Relaxed crystal structures

La2Mo3O12 (C2/c), relaxed in HSE06:
{"group": "C2/c", "cell": {"a": 7.585, "b": 12.032, "c": 12.031, "beta": 108.19}, "sites": [["La", "8f", 0.1699, 0.1234, 0.0897], ["Mo", "4e", 0, 0.8763, 0.25], ["Mo", "8f", 0.1672, 0.3682, 0.5747], ["O", "8f", 0.0157, 0.4418, 0.902], ["O", "8f", 0.0636, 0.2714, 0.4648], ["O", "8f", 0.1229, 0.2015, 0.8775], ["O", "8f", 0.1613, 0.0462, 0.46], ["O", "8f", 0.1573, 0.0387, 0.7132], ["O", "8f", 0.2278, 0.1947, 0.29]]}

SrLaGaSnO6 (Pc), relaxed in HSE06:
{"group": "Pn", "cell": {"a": 5.602, "b": 5.632, "c": 7.927, "beta": 89.84}, "sites": [["La", "2a", 0.994, 0.7871, 0.25], ["Sr", "2a", 0.0086, 0.7254, 0.751], ["Ga", "2a", 0.0031, 0.2523, 0.001], ["Sn", "2a", 0.5033, 0.7461, 0.0007], ["O", "2a", 0.0675, 0.2303, 0.2468], ["O", "2a", 0.9234, 0.2623, 0.7544], ["O", "2a", 0.7313, 0.0286, 0.0371], ["O", "2a", 0.2879, 0.4577, 0.9602], ["O", "2a", 0.7238, 0.0238, 0.4639], ["O", "2a", 0.2957, 0.4665, 0.5414]]}

SrLaGaSnO6 (Pc), relaxed in r2SCAN:
{"group": "Pn", "cell": {"a": 5.619, "b": 5.628, "c": 7.938, "beta": 89.84}, "sites": [["La", "2a", 0.994, 0.7824, 0.25], ["Sr", "2a", 0.0068, 0.7278, 0.7511], ["Ga", "2a", 0.0019, 0.2517, 0.0011], ["Sn", "2a", 0.5021, 0.7468, 0.0006], ["O", "2a", 0.0649, 0.2331, 0.2464], ["O", "2a", 0.9246, 0.2604, 0.7549], ["O", "2a", 0.7322, 0.0275, 0.0363], ["O", "2a", 0.2834, 0.4599, 0.9615], ["O", "2a", 0.7237, 0.0216, 0.4648], ["O", "2a", 0.2922, 0.4695, 0.5402]]}

La2InGaO6 (P21/c), relaxed in HSE06:
{"group": "P2_1/n", "cell": {"a": 5.611, "b": 5.746, "c": 8.015, "beta": 89.65}, "sites": [["La", "4e", 0.9875, 0.0471, 0.2497], ["Ga", "2c", 0, 0.5, 0], ["In", "2b", 0.5, 0, 0], ["O", "4e", 0.0947, 0.4697, 0.2399], ["O", "4e", 0.7154, 0.304, 0.0493], ["O", "4e", 0.6947, 0.2858, 0.4475]]}

La2GaAlO6 (R-3), relaxed in HSE06:
{"group": "R-3", "cell": {"a": 5.443, "c": 13.195}, "sites": [["La", "6c", 0, 0, 0.2498], ["Al", "3a", 0, 0, 0], ["Ga", "3b", 0, 0, 0.5], ["O", "18f", 0.5551, 0.0065, 0.2513]]}

La4Ga3AlO12 (P-1), relaxed in HSE06:
{"group": "P-1", "cell": {"a": 5.48, "b": 5.455, "c": 7.721, "alpha": 90.31, "beta": 89.95, "gamma": 90}, "sites": [["La", "2i", 0.9951, 0.0176, 0.2472], ["La", "2i", 0.504, 0.517, 0.2473], ["Al", "1c", 0, 0.5, 0], ["Ga", "1d", 0.5, 0, 0], ["Ga", "1f", 0.5, 0, 0.5], ["Ga", "1g", 0, 0.5, 0.5], ["O", "2i", 0.0654, 0.4928, 0.2442], ["O", "2i", 0.4338, 0.9929, 0.2489], ["O", "2i", 0.7445, 0.2656, 0.0341], ["O", "2i", 0.7656, 0.7565, 0.0347], ["O", "2i", 0.7203, 0.2808, 0.4644], ["O", "2i", 0.7801, 0.7801, 0.4646]]}

LaGaO3 (R-3c), relaxed in r2SCAN:
{"group": "R-3c", "cell": {"a": 5.531, "c": 13.351}, "sites": [["La", "6a", 0, 0, 0.25], ["Ga", "6b", 0, 0, 0], ["O", "18e", 0.5611, 0, 0.25]]}
